Relaxed crystal structures

Mn3CoSi (P213), relaxed in PBE:
{"group": "P2_13", "cell": {"a": 6.117}, "sites": [["Mn", "12b", 0.1203, 0.2009, 0.4533], ["Co", "4a", 0.6865, 0.6865, 0.6865], ["Si", "4a", 0.063, 0.063, 0.063]]}

MnCo (P4/mmm), relaxed in PBE:
{"group": "P4/mmm", "cell": {"a": 2.505, "c": 3.511}, "sites": [["Mn", "1a", 0, 0, 0], ["Co", "1d", 0.5, 0.5, 0.5]]}

MnCo (I41/amd), relaxed in PBE:
{"group": "I4_1/amd", "origin": 1, "cell": {"a": 3.507, "c": 7.166}, "sites": [["Mn", "4a", 0, 0, 0], ["Co", "4b", 0, 0, 0.5]]}

MnCoSi (P63/mmc), relaxed in PBE:
{"group": "P6_3/mmc", "cell": {"a": 3.957, "c": 5.047}, "sites": [["Mn", "2a", 0, 0, 0], ["Co", "2d", "1/3", "2/3", 0.75], ["Si", "2c", "1/3", "2/3", 0.25]]}

Mn2Co (I4/mmm), relaxed in PBE:
{"group": "I4/mmm", "cell": {"a": 2.507, "c": 10.8}, "sites": [["Co", "2a", 0, 0, 0], ["Mn", "4e", 0, 0, 0.3394]]}

MnCo2 (I4/mmm), relaxed in PBE:
{"group": "I4/mmm", "cell": {"a": 2.508, "c": 10.577}, "sites": [["Mn", "2a", 0, 0, 0], ["Co", "4e", 0, 0, 0.3296]]}
